Relaxed surfaces of CsN21O6Ti24 (C2/m)

Miller indices refer to the conventional cell with roughly a = 5.2 Å, b = 9.0 Å, c = 24.2 Å, beta = 90.1°. A slab's termination, or an adsorbate's site, needn't be the most stable one. Unless it was free, the lattice is the bulk crystal's, which may come from another functional.

A (13-3) slab (5 Cs, 105 N, 30 O and 120 Ti atoms), relaxed in r2SCAN with the first 113 atoms held:
260
Lattice="8.9874 0 0 3.9915 25.6796 0 0 0 30.1256" pbc="T T F"
N 7 20.32 12.443
N 3.99 20.336 12.453
N 10.001 20.323 12.452
O 1.506 2.452 12.6
N 4.502 2.451 12.599
O 7.497 2.451 12.598
N 9.006 10.246 12.744
N 2.994 10.259 12.746
N 5.995 10.262 12.754
Ti 5.508 21.774 12.897
Ti 8.487 21.765 12.868
Ti 11.491 21.792 12.875
Ti 3.105 3.941 12.955
Ti 5.903 3.94 12.955
Ti 8.998 3.994 13.118
Ti 10.504 11.729 13.119
Ti 4.55 11.75 13.181
Ti 7.443 11.702 13.213
N 4.004 23.207 13.332
N 6.988 23.2 13.311
N 10.001 23.195 13.317
N 1.523 5.321 13.461
N 4.502 5.327 13.486
N 7.484 5.32 13.464
O 3.012 12.886 13.7
N 5.993 12.912 13.695
O 8.999 12.884 13.693
Ti 5.499 24.653 13.748
Cs 4.252 15.7 13.831
Ti 8.496 24.574 13.776
Ti 11.493 24.655 13.752
Ti 3.005 6.746 13.913
Ti 5.998 6.745 13.91
Ti 8.995 6.825 13.885
O 5.492 18.514 13.962
O 8.492 18.516 13.969
N 11.499 18.487 13.966
N 2.99 0.399 14.2
N 6.016 0.4 14.198
N 8.998 0.393 14.175
N 4.5 8.193 14.33
N 7.491 8.204 14.344
N 1.516 8.2 14.35
Ti 10.048 19.698 14.449
Ti 4.502 1.726 14.543
Ti 3.954 19.65 14.481
Ti 6.988 19.67 14.543
Ti 1.407 1.779 14.706
Ti 7.597 1.78 14.706
Ti 2.996 9.625 14.764
Ti 6 9.607 14.787
Ti 9.005 9.635 14.794
N 5.51 21.14 14.916
N 11.496 21.138 14.907
N 8.486 21.153 14.917
O 3.006 3.268 15.062
O 6.003 3.269 15.064
N 8.998 3.269 15.063
N 4.515 11.063 15.209
N 7.491 11.076 15.21
N 10.491 11.079 15.218
Ti 3.996 22.582 15.332
Ti 7 22.61 15.339
Ti 1.412 4.757 15.42
Ti 7.602 4.758 15.42
Ti 10.005 22.591 15.361
Ti 4.507 4.811 15.582
Ti 6.013 12.546 15.583
Ti 9.047 12.567 15.645
Ti 2.952 12.519 15.677
N 5.51 24.012 15.782
N 8.501 24.024 15.796
N 11.484 24.017 15.776
N 2.993 6.137 15.928
N 6.02 6.138 15.925
N 8.998 6.144 15.95
O 4.508 13.701 16.157
O 7.508 13.703 16.164
N 10.489 13.729 16.159
Ti 4.005 25.392 16.24
Ti 7.002 25.472 16.216
Ti 9.995 25.471 16.212
Ti 4.504 7.642 16.349
Cs 8.748 16.517 16.295
Ti 1.507 7.562 16.374
Ti 7.501 7.563 16.378
O 4.001 19.333 16.433
N 7.008 19.305 16.431
O 9.989 19.331 16.426
N 4.507 1.21 16.64
N 1.525 1.217 16.662
N 7.486 1.216 16.664
N 3 9.021 16.808
N 6.013 9.017 16.814
N 8.996 9.01 16.794
Ti 5.557 20.515 16.913
Ti 8.45 20.467 16.945
Ti 8.998 2.543 17.008
Ti 11.484 20.488 17.007
Ti 3.106 2.597 17.17
Ti 5.904 2.597 17.17
Ti 7.492 10.442 17.228
Ti 10.497 10.424 17.251
Ti 4.514 10.452 17.258
N 3.995 21.971 17.381
N 7.005 21.955 17.371
N 10.006 21.957 17.38
O 1.512 4.086 17.528
N 4.507 4.086 17.527
O 7.503 4.085 17.526
N 3 11.894 17.674
N 6 11.896 17.682
N 9.011 11.88 17.673
Ti 8.996 2.727 8.243
N 1.477 3.89 8.531
N 7.526 3.887 8.53
O 8.499 17.235 8.904
O 5.479 17.266 8.868
N 11.508 17.14 8.953
Ti 2.895 5.211 9.138
Ti 6.107 5.204 9.137
Ti 8.995 5.287 9.165
N 4.499 6.555 9.327
N 1.527 6.63 9.417
N 7.475 6.622 9.418
Cs 4.135 14.578 9.404
N 3.998 24.725 9.365
Ti 3.943 18.123 9.567
Ti 6.998 18.108 9.579
Ti 10.051 18.059 9.554
Ti 1.383 0.282 9.842
Ti 7.621 0.282 9.841
Ti 3.031 7.946 9.979
Ti 5.975 7.933 9.977
Ti 8.987 7.985 10.015
N 11.491 19.634 9.997
N 8.476 19.661 10.038
N 8.996 1.692 10.057
N 5.508 19.658 10.058
O 2.948 1.685 10.236
O 6.057 1.685 10.234
N 4.509 9.407 10.215
N 7.484 9.41 10.233
N 1.508 9.415 10.253
Ti 1.465 3.122 10.467
Ti 7.54 3.122 10.466
Ti 4.502 2.946 10.637
Ti 4.002 20.971 10.561
Ti 7 20.99 10.552
Ti 9.989 20.961 10.56
Ti 6.004 10.694 10.833
N 5.503 22.386 10.831
N 8.499 22.414 10.805
N 11.48 22.383 10.82
Ti 2.964 10.751 10.85
Ti 9.03 10.783 10.859
N 3.021 4.49 10.979
N 5.984 4.489 10.98
N 8.995 4.525 11.049
O 4.514 12.017 11.143
O 7.487 12.012 11.154
N 10.492 12.034 11.169
Ti 3.999 23.753 11.15
Cs 8.675 14.868 11.349
Ti 4.501 5.946 11.443
O 3.993 17.684 11.426
N 6.997 17.674 11.397
O 9.998 17.683 11.423
Ti 7.023 23.758 11.403
Ti 9.967 23.752 11.406
Ti 1.511 5.918 11.503
Ti 7.493 5.921 11.505
N 8.495 25.191 11.706
N 5.511 25.265 11.696
N 11.477 25.265 11.697
N 3.005 7.369 11.881
N 5.999 7.366 11.882
N 8.993 7.376 11.893
Ti 5.566 18.876 11.997
Ti 8.446 18.867 12.023
Ti 8.997 0.965 12.117
Ti 11.478 18.872 12.084
Ti 3.132 0.898 12.167
Ti 5.872 0.9 12.166
Ti 1.514 8.789 12.343
Ti 4.507 8.802 12.342
Ti 7.48 8.806 12.338
Ti 5.52 23.421 17.787
Ti 8.493 23.423 17.783
Ti 11.486 23.436 17.782
Ti 3.137 5.636 17.959
Ti 5.877 5.637 17.958
Ti 9 5.569 18.008
Ti 4.553 13.374 18.109
Ti 7.434 13.362 18.143
Ti 10.503 13.365 18.052
N 4.006 24.844 18.232
N 9.996 24.848 18.246
N 7.002 24.852 18.244
N 1.522 6.951 18.429
N 4.506 7.023 18.42
N 7.49 6.951 18.429
Ti 1.516 0.615 18.621
Ti 7.498 0.619 18.623
Ti 4.508 0.589 18.684
Ti 3.036 8.458 18.717
Ti 5.974 8.453 18.72
O 3.001 14.517 18.719
N 5.997 14.528 18.747
O 9.006 14.518 18.699
O 8.487 20.243 18.934
N 11.507 20.209 18.936
Ti 9.002 8.463 18.978
O 5.507 20.227 18.955
N 3.024 2.048 19.147
N 5.989 2.048 19.148
N 9.002 2.012 19.078
Cs 4.252 17.41 19.134
N 4.5 9.799 19.312
N 7.498 9.827 19.289
N 10.505 9.832 19.299
Ti 3.972 21.448 19.267
Ti 10.032 21.445 19.277
Ti 7.001 21.515 19.293
Ti 4.507 3.59 19.489
Ti 6.001 11.223 19.568
Ti 3.008 11.252 19.56
Ti 8.999 11.261 19.564
Ti 1.468 3.418 19.66
Ti 7.544 3.417 19.66
O 2.953 4.853 19.891
O 6.06 4.853 19.891
N 5.517 22.815 19.887
N 8.491 22.815 19.901
N 11.491 22.808 19.87
N 7.491 12.537 20.037
N 9 4.844 20.071
N 4.525 12.532 20.089
N 10.489 12.569 20.108
Ti 4.014 24.238 20.112
Ti 9.969 24.269 20.148
Ti 7.025 24.286 20.15
Ti 1.387 6.254 20.282
Ti 7.626 6.254 20.281
Ti 2.945 14.122 20.604
Ti 5.989 14.083 20.587
Ti 9.048 14.149 20.589
N 5.525 25.597 20.708
N 11.473 25.59 20.707
N 9.001 7.493 20.759
N 8.501 25.663 20.799
Ti 2.902 1.334 20.99
Ti 6.115 1.327 20.989
Ti 9.001 1.253 20.962
N 10.5 15 21.248
O 4.498 14.946 21.251
O 7.49 14.809 21.368
N 7.531 2.649 21.595
N 1.483 2.653 21.596
Ti 9 3.81 21.886

A (101) slab (5 Cs, 105 N, 30 O and 120 Ti atoms), relaxed in r2SCAN:
260
Lattice="8.9955 0 0 0 24.8042 0 0 0 30.2276" pbc="T T F"
Ti 0 3.228 8.277
Ti 0 18.133 8.377
N 1.47 4.338 8.723
N 7.526 4.338 8.723
N 0 9.408 8.776
N 1.462 19.197 8.876
N 7.534 19.197 8.876
N 0 24.243 8.913
Ti 1.374 0.622 9.533
Ti 7.621 0.622 9.533
Ti 0 5.643 9.52
Ti 2.896 5.563 9.499
Ti 6.1 5.563 9.499
Ti 1.363 10.607 9.46
Ti 7.633 10.607 9.46
Ti 2.886 20.421 9.641
Ti 6.109 20.421 9.641
Ti 0 20.476 9.69
N 0 1.985 9.937
N 4.498 6.895 9.858
O 2.921 11.6 9.9
O 6.074 11.6 9.9
N 0 17.099 9.878
N 1.538 6.906 9.978
N 7.457 6.906 9.978
N 0 11.735 9.993
Cs 4.498 14.196 9.973
N 4.498 21.723 9.977
O 2.948 1.953 10.093
O 6.048 1.953 10.093
N 1.531 21.763 10.1
N 7.465 21.763 10.1
O 3.01 16.96 10.224
O 5.986 16.96 10.224
Ti 0 8.237 10.418
Ti 1.452 3.33 10.54
Ti 7.544 3.33 10.54
Ti 0 23.081 10.563
Ti 4.498 3.128 10.664
Ti 3.057 8.138 10.702
Ti 5.938 8.138 10.702
Ti 1.582 17.991 10.709
Ti 7.414 17.991 10.709
Ti 3.05 22.998 10.807
Ti 5.945 22.998 10.807
Ti 4.498 17.91 10.858
N 3.005 4.632 11.222
N 5.991 4.632 11.222
N 1.515 9.611 11.169
N 4.498 9.557 11.243
N 7.48 9.611 11.169
N 0 4.661 11.302
N 4.498 24.407 11.282
N 1.512 24.501 11.277
N 7.484 24.501 11.277
N 2.987 19.478 11.375
N 6.009 19.478 11.375
N 0 19.554 11.412
Ti 3.085 11.037 11.653
Ti 5.911 11.037 11.653
Ti 3.134 0.921 11.904
Ti 5.862 0.921 11.904
Ti 0 1.025 11.886
Ti 4.498 5.984 11.893
Ti 0 10.993 11.896
Ti 1.475 6.013 11.96
Ti 7.521 6.013 11.96
Ti 4.498 20.842 12.006
Ti 1.476 20.898 12.095
Ti 7.52 20.898 12.095
N 4.498 12.11 12.421
N 4.498 2.395 12.526
N 0 7.411 12.483
N 2.997 7.366 12.507
N 5.998 7.366 12.507
O 1.535 12.082 12.487
O 7.46 12.082 12.487
Cs 0 14.763 12.45
O 1.505 2.407 12.562
O 7.49 2.407 12.562
O 1.459 17.502 12.595
O 7.537 17.502 12.595
N 2.997 22.23 12.624
N 5.998 22.23 12.624
N 0 22.273 12.63
N 4.498 17.454 12.688
Ti 3.083 3.839 13.091
Ti 5.912 3.839 13.091
Ti 1.489 8.752 13.108
Ti 7.507 8.752 13.108
Ti 4.498 8.715 13.195
Ti 1.493 23.644 13.218
Ti 7.503 23.644 13.218
Ti 0 3.853 13.296
Ti 3.048 18.61 13.288
Ti 5.948 18.61 13.288
Ti 4.498 23.548 13.309
Ti 0 18.603 13.359
N 3.009 10.088 13.741
N 5.986 10.088 13.741
N 0 0.167 13.847
N 1.521 5.111 13.833
N 7.475 5.111 13.833
N 0 10.116 13.772
N 2.979 0.169 13.864
N 6.016 0.169 13.864
N 4.498 5.103 13.859
N 1.497 19.976 13.966
N 4.498 19.982 13.956
N 7.499 19.976 13.966
Ti 4.498 11.511 14.239
Ti 4.498 1.423 14.348
Ti 0 6.521 14.422
Ti 2.998 6.486 14.405
Ti 5.998 6.486 14.405
Ti 1.471 11.543 14.376
Ti 7.524 11.543 14.376
Ti 1.408 1.473 14.539
Ti 7.587 1.473 14.539
Ti 2.999 21.356 14.514
Ti 5.996 21.356 14.514
Ti 0 21.364 14.593
N 0 12.611 15.019
O 3.019 12.581 15.013
O 5.977 12.581 15.013
N 0 2.885 15.114
O 3.013 2.885 15.114
O 5.982 2.885 15.114
N 1.518 7.853 15.056
N 4.498 7.857 15.053
N 7.478 7.853 15.056
Cs 4.498 15.287 15.114
N 0 17.963 15.209
O 3.019 17.993 15.214
O 5.977 17.993 15.214
N 1.518 22.721 15.172
N 4.498 22.716 15.174
N 7.478 22.721 15.172
Ti 0 9.209 15.635
Ti 1.408 4.297 15.688
Ti 7.587 4.297 15.688
Ti 2.999 9.217 15.713
Ti 5.996 9.217 15.713
Ti 0 24.052 15.805
Ti 2.998 24.087 15.822
Ti 5.998 24.087 15.822
Ti 4.498 4.346 15.88
Ti 1.471 19.031 15.852
Ti 7.524 19.031 15.852
Ti 4.498 19.062 15.989
N 1.497 10.597 16.262
N 4.498 10.592 16.272
N 7.499 10.597 16.262
N 1.521 0.658 16.394
N 4.498 0.666 16.369
N 7.475 0.658 16.394
N 0 5.603 16.38
N 2.979 5.601 16.364
N 6.016 5.601 16.364
N 0 20.457 16.456
N 3.009 20.486 16.487
N 5.986 20.486 16.487
Ti 0 1.916 16.932
Ti 4.498 7.026 16.919
Ti 0 11.971 16.869
Ti 3.048 11.964 16.94
Ti 5.948 11.964 16.94
Ti 1.493 6.93 17.009
Ti 7.503 6.93 17.009
Ti 4.498 21.858 17.033
Ti 3.083 1.93 17.137
Ti 5.912 1.93 17.137
Ti 1.489 21.821 17.119
Ti 7.507 21.821 17.119
N 4.498 13.12 17.539
N 0 8.301 17.598
N 2.997 8.343 17.604
N 5.998 8.343 17.604
O 1.459 13.072 17.632
O 7.537 13.072 17.632
O 1.505 3.362 17.665
N 4.498 3.374 17.701
O 7.49 3.362 17.665
O 1.535 18.491 17.74
O 7.46 18.491 17.74
N 0 23.162 17.745
N 2.997 23.207 17.721
N 5.998 23.207 17.721
Cs 0 15.811 17.777
N 4.498 18.464 17.807
Ti 1.476 9.675 18.133
Ti 7.52 9.675 18.133
Ti 4.498 9.731 18.222
Ti 0 4.744 18.341
Ti 3.134 4.848 18.323
Ti 5.862 4.848 18.323
Ti 0 19.58 18.331
Ti 1.475 24.56 18.268
Ti 4.498 24.589 18.335
Ti 7.521 24.56 18.268
Ti 3.085 19.536 18.575
Ti 5.911 19.536 18.575
N 0 11.02 18.816
N 0 1.108 18.926
N 4.498 6.167 18.946
N 2.987 11.096 18.853
N 6.009 11.096 18.853
N 3.005 1.137 19.006
N 5.991 1.137 19.006
N 1.512 6.073 18.95
N 7.484 6.073 18.95
N 4.498 21.017 18.985
N 1.515 20.963 19.058
N 7.48 20.963 19.058
Ti 3.05 7.575 19.421
Ti 5.945 7.575 19.421
Ti 4.498 12.663 19.37
Ti 1.582 12.583 19.518
Ti 7.414 12.583 19.518
Ti 3.057 22.436 19.526
Ti 5.938 22.436 19.526
Ti 4.498 2.641 19.563
Ti 1.452 2.439 19.688
Ti 7.544 2.439 19.688
Ti 0 7.493 19.664
Ti 0 22.336 19.81
O 3.01 13.614 20.004
O 5.986 13.614 20.004
O 2.948 3.817 20.134
O 6.048 3.817 20.134
N 1.531 8.81 20.128
N 7.465 8.81 20.128
N 0 18.839 20.234
N 1.538 23.668 20.25
N 7.457 23.668 20.25
N 0 3.784 20.29
N 4.498 8.85 20.251
N 0 13.475 20.349
Cs 4.498 16.378 20.255
O 2.921 18.974 20.328
O 6.074 18.974 20.328
N 4.498 23.679 20.369
Ti 0 10.098 20.537
Ti 2.886 10.153 20.587
Ti 6.109 10.153 20.587
Ti 0 0.127 20.707
Ti 2.896 0.206 20.729
Ti 6.1 0.206 20.729
Ti 1.374 5.147 20.694
Ti 7.621 5.147 20.694
Ti 1.363 19.966 20.768
Ti 7.633 19.966 20.768
N 0 6.33 21.315
N 1.462 11.376 21.352
N 7.534 11.376 21.352
N 1.47 1.431 21.505
N 7.526 1.431 21.505
N 0 21.165 21.452
Ti 0 12.44 21.851
Ti 0 2.542 21.951

A (203) slab (5 Cs, 105 N, 30 O and 120 Ti atoms), relaxed in r2SCAN with the first 113 atoms held:
260
Lattice="8.9955 0 0 -4.4978 25.4131 0 0 0 30.4758" pbc="T T F"
Ti 0 9.278 12.677
Ti 2.981 9.301 12.67
Ti 6.015 9.301 12.67
N 0 2.936 12.75
O 2.999 2.936 12.75
O 5.996 2.936 12.75
Ti -1.517 21.984 12.83
Ti 1.517 21.984 12.83
Ti 4.498 22.007 12.823
N -1.494 10.73 13.143
N 1.494 10.73 13.143
Ti 1.4 4.413 13.159
Ti 7.595 4.413 13.159
N 4.498 10.724 13.165
Ti 4.498 4.461 13.322
N -2.986 23.4 13.308
N 0 23.397 13.322
N 2.986 23.4 13.308
Ti 0 12.131 13.573
N 0 5.782 13.732
N 2.985 5.772 13.706
N 6.01 5.772 13.706
Ti 3.036 12.212 13.65
Ti 5.959 12.212 13.65
O -1.495 18.692 13.795
O 1.495 18.692 13.795
N 4.498 18.671 13.817
Ti -1.502 24.837 13.79
Ti 1.502 24.837 13.79
Ti 4.498 24.757 13.814
Cs 0 16.009 13.994
Ti 1.502 7.182 14.198
Ti 7.494 7.182 14.198
Ti 4.498 7.262 14.174
O -1.495 13.326 14.193
O 1.495 13.326 14.193
N 4.498 13.348 14.172
N 1.513 0.833 14.282
N 4.498 0.824 14.256
N 7.483 0.833 14.282
Ti -3.036 19.807 14.338
Ti 3.036 19.807 14.338
Ti 0 19.887 14.415
Ti 0 2.144 14.666
N 0 8.621 14.666
N 2.986 8.619 14.68
N 6.009 8.619 14.68
Ti 3.097 2.193 14.83
Ti 5.898 2.193 14.83
N -1.494 21.289 14.845
N 1.494 21.289 14.845
N 4.498 21.295 14.823
O 1.498 3.67 15.238
N 4.498 3.67 15.238
O 7.497 3.67 15.238
Ti -1.517 10.035 15.158
Ti 1.517 10.035 15.158
Ti 4.498 10.012 15.165
Ti -2.981 22.718 15.318
Ti 0 22.741 15.311
Ti 2.981 22.718 15.318
Ti 3.097 5.147 15.646
Ti 5.898 5.147 15.646
N 3.004 11.464 15.63
N 5.992 11.464 15.63
N 0 11.458 15.653
Ti 0 5.195 15.81
N -1.511 24.134 15.796
N 1.511 24.134 15.796
N 4.498 24.131 15.81
Ti -1.461 12.946 16.138
Ti 1.461 12.946 16.138
Ti 4.498 12.865 16.061
N 1.513 6.506 16.193
N 4.498 6.516 16.219
N 7.483 6.506 16.193
Ti 4.498 0.077 16.301
Ti 1.502 0.158 16.277
Ti 7.494 0.158 16.277
O -3.003 19.426 16.283
N 0 19.405 16.304
O 3.003 19.426 16.283
Cs 4.498 16.743 16.482
N 0 1.558 16.744
Ti 2.996 7.916 16.686
Ti 5.999 7.916 16.686
Ti 0 7.996 16.662
N 0 14.082 16.659
O 3.003 14.06 16.681
O 5.993 14.06 16.681
N 2.985 1.567 16.77
N 6.01 1.567 16.77
Ti -1.461 20.541 16.826
Ti 1.461 20.541 16.826
Ti 4.498 20.621 16.903
Ti 4.498 2.878 17.153
N -1.511 9.353 17.167
N 1.511 9.353 17.167
N 4.498 9.355 17.153
Ti 1.4 2.927 17.317
Ti 7.595 2.927 17.317
N -3.004 22.023 17.333
N 0 22.028 17.31
N 3.004 22.023 17.333
Ti 2.981 10.769 17.646
Ti 6.015 10.769 17.646
N 0 4.404 17.726
O 2.999 4.404 17.726
O 5.996 4.404 17.726
Ti 0 10.746 17.652
Ti -1.517 23.452 17.805
Ti 1.517 23.452 17.805
Ti 4.498 23.475 17.799
N 4.498 9.556 8.282
Ti 4.498 3.319 8.412
N 3.028 4.471 8.741
N 5.967 4.471 8.741
Ti 3.13 10.816 8.856
Ti 5.866 10.816 8.856
Cs 0 14.275 9.127
O -1.589 11.871 9.206
O 1.589 11.871 9.206
N 4.498 11.987 9.277
Ti 1.6 5.767 9.382
Ti 7.395 5.767 9.382
Ti 4.498 5.856 9.392
N 0 25.039 9.419
Ti 0 18.901 9.477
N 0 7.135 9.605
N 2.96 7.161 9.714
N 6.036 7.161 9.714
Ti 3.124 0.851 9.924
Ti 5.872 0.851 9.924
N -1.477 19.999 9.864
N 1.477 19.999 9.864
Ti 4.498 8.545 10.019
N 4.498 2.251 10.19
Ti -1.448 8.461 10.304
Ti 1.448 8.461 10.304
O 1.551 2.243 10.361
O 7.444 2.243 10.361
Ti -2.891 21.3 10.483
Ti 2.891 21.3 10.483
Ti 0 21.353 10.536
N 2.988 9.976 10.641
N 6.008 9.976 10.641
Ti 3.045 3.656 10.653
Ti 5.95 3.656 10.653
N 0 9.939 10.702
N 4.498 22.639 10.717
Ti 0 3.477 10.806
N -1.534 22.684 10.808
N 1.534 22.684 10.808
Ti -1.412 11.446 11.024
Ti 1.412 11.446 11.024
N 0 17.995 11.075
N 1.489 5.019 11.202
N 7.506 5.019 11.202
Ti 4.498 11.427 11.232
Ti 0 24.027 11.191
N 4.498 5.06 11.264
O -3.011 17.924 11.437
O 3.011 17.924 11.437
Ti -3.042 23.993 11.41
Ti 3.042 23.993 11.41
Cs 4.498 15.239 11.594
Ti 0 6.451 11.716
N 0 12.593 11.653
O 2.977 12.583 11.722
O 6.019 12.583 11.722
N 0 0.03 11.757
N 2.986 0.106 11.757
N 6.009 0.106 11.757
Ti 3.016 6.469 11.772
Ti 5.98 6.469 11.772
Ti -1.573 18.994 11.816
Ti 1.573 18.994 11.816
Ti 4.498 18.97 11.938
Ti 4.498 1.484 12.221
N 1.502 7.868 12.188
N 4.498 7.916 12.157
N 7.494 7.868 12.188
Ti 1.366 1.403 12.268
Ti 7.629 1.403 12.268
N -2.992 20.533 12.322
N 2.992 20.533 12.322
N 0 20.586 12.349
N 4.498 12.161 18.125
Ti 1.365 5.938 18.207
Ti 7.63 5.938 18.207
N -1.505 12.221 18.152
N 1.505 12.221 18.152
Ti 4.498 5.856 18.255
N 0 24.836 18.319
N -2.997 24.882 18.288
N 2.997 24.882 18.288
Ti 0 13.799 18.537
Ti 3.015 0.869 18.703
Ti 5.981 0.869 18.703
N 2.986 7.235 18.718
N 6.01 7.235 18.718
N 0 7.313 18.721
Ti 2.919 13.763 18.652
Ti 6.077 13.763 18.652
Ti 0 0.887 18.76
O -1.525 20.19 18.762
O 1.525 20.19 18.762
N 4.498 20.173 18.794
O -1.486 14.831 19.04
O 1.486 14.831 19.04
Ti -1.456 8.764 19.068
Ti 1.456 8.764 19.068
N 4.498 2.281 19.211
N 1.49 2.321 19.273
N 7.505 2.321 19.273
Ti 4.498 8.731 19.282
Cs 0 17.584 19.31
Ti 0 21.354 19.253
N 4.498 14.742 19.369
Ti -3.084 21.239 19.501
Ti 3.084 21.239 19.501
Ti 0 3.86 19.67
N 2.965 10.072 19.671
N 6.031 10.072 19.671
Ti 3.045 3.687 19.824
Ti 5.951 3.687 19.824
N 0 10.122 19.759
N -1.513 22.78 19.839
N 1.513 22.78 19.839
N 4.498 22.822 19.755
Ti 4.498 11.401 19.94
Ti -1.607 11.457 19.989
Ti 1.607 11.457 19.989
O 1.551 5.098 20.113
O 7.445 5.098 20.113
Ti -3.052 24.288 20.172
Ti 3.052 24.288 20.172
N 4.498 5.09 20.286
Ti 3.124 6.491 20.55
Ti 5.872 6.491 20.55
Ti 0 24.214 20.477
N 3.038 12.77 20.601
N 5.958 12.77 20.601
N 2.96 0.18 20.758
N 6.036 0.18 20.758
N 0 0.199 20.868
Ti 4.498 13.886 20.981
Ti 4.498 1.488 21.082
Ti 1.6 1.574 21.092
Ti 7.396 1.574 21.092
N 4.498 7.712 21.058
N 0 20.785 21.207
O -2.919 20.951 21.293
O 2.919 20.951 21.293
Ti -1.37 21.949 21.64
Ti 1.37 21.949 21.64
N 3.028 2.87 21.734
N 5.967 2.87 21.734
Ti 4.498 4.022 22.064
N 0 23.229 22.192
